Relaxed crystal structures

Mn4P2Se (R3m), relaxed in r2SCAN+rVV10:
{"group": "R3m", "cell": {"a": 4.019, "c": 29.848}, "sites": [["P", "3a", 0, 0, 0], ["Mn", "3a", 0, 0, 0.085], ["Se", "3a", 0, 0, 0.2188], ["Mn", "3a", 0, 0, 0.3008], ["Mn", "3a", 0, 0, 0.6939], ["P", "3a", 0, 0, 0.7716], ["Mn", "3a", 0, 0, 0.8517]]}

MnSe (P63mc), relaxed in r2SCAN+rVV10:
{"group": "P6_3mc", "cell": {"a": 4.108, "c": 6.743}, "sites": [["Mn", "2b", "1/3", "2/3", 0], ["Se", "2b", "1/3", "2/3", 0.3739]]}

Mn6P2Se3 (R3m), relaxed in r2SCAN+rVV10:
{"group": "R3m", "cell": {"a": 3.853, "c": 46.09}, "sites": [["P", "3a", 0, 0, 0], ["P", "3a", 0, 0, 0.4036], ["Se", "3a", 0, 0, 0.1349], ["Se", "3a", 0, 0, 0.535], ["Se", "3a", 0, 0, 0.2685], ["Mn", "3a", 0, 0, 0.3507], ["Mn", "3a", 0, 0, 0.0528], ["Mn", "3a", 0, 0, 0.7669], ["Mn", "3a", 0, 0, 0.8348], ["Mn", "3a", 0, 0, 0.9019], ["Mn", "3a", 0, 0, 0.6365]]}

Mn6P2Se3 (R3m), relaxed in r2SCAN:
{"group": "R3m", "cell": {"a": 3.873, "c": 46.345}, "sites": [["P", "3a", 0, 0, 0], ["P", "3a", 0, 0, 0.4033], ["Se", "3a", 0, 0, 0.1348], ["Se", "3a", 0, 0, 0.5349], ["Se", "3a", 0, 0, 0.2684], ["Mn", "3a", 0, 0, 0.3506], ["Mn", "3a", 0, 0, 0.0527], ["Mn", "3a", 0, 0, 0.7668], ["Mn", "3a", 0, 0, 0.8347], ["Mn", "3a", 0, 0, 0.9018], ["Mn", "3a", 0, 0, 0.6364]]}

Mn5P2Se2 (P63mc), relaxed in r2SCAN+rVV10:
{"group": "P6_3mc", "cell": {"a": 3.866, "c": 24.503}, "sites": [["P", "2b", "1/3", "2/3", 0], ["P", "2a", 0, 0, 0.1318], ["Se", "2b", "1/3", "2/3", 0.2533], ["Se", "2a", 0, 0, 0.3782], ["Mn", "2a", 0, 0, 0.0325], ["Mn", "2b", "1/3", "2/3", 0.0993], ["Mn", "2b", "1/3", "2/3", 0.6882], ["Mn", "2b", "1/3", "2/3", 0.8158], ["Mn", "2b", "1/3", "2/3", 0.4434]]}

Mn6P2Se3 (R-3m), relaxed in r2SCAN+rVV10:
{"group": "R-3m", "cell": {"a": 3.854, "c": 46.033}, "sites": [["Se", "3a", 0, 0, 0], ["Se", "6c", 0, 0, 0.2666], ["P", "6c", 0, 0, 0.1315], ["Mn", "6c", 0, 0, 0.1844], ["Mn", "6c", 0, 0, 0.3668], ["Mn", "6c", 0, 0, 0.4348]]}

Mn6P2Se3 (R3m), relaxed in r2SCAN+rVV10:
{"group": "R3m", "cell": {"a": 3.954, "c": 48.395}, "sites": [["P", "3a", 0, 0, 0], ["P", "3a", 0, 0, 0.7322], ["Se", "3a", 0, 0, 0.1244], ["Se", "3a", 0, 0, 0.863], ["Se", "3a", 0, 0, 0.6039], ["Mn", "3a", 0, 0, 0.6834], ["Mn", "3a", 0, 0, 0.0518], ["Mn", "3a", 0, 0, 0.4318], ["Mn", "3a", 0, 0, 0.1744], ["Mn", "3a", 0, 0, 0.9129], ["Mn", "3a", 0, 0, 0.3084]]}
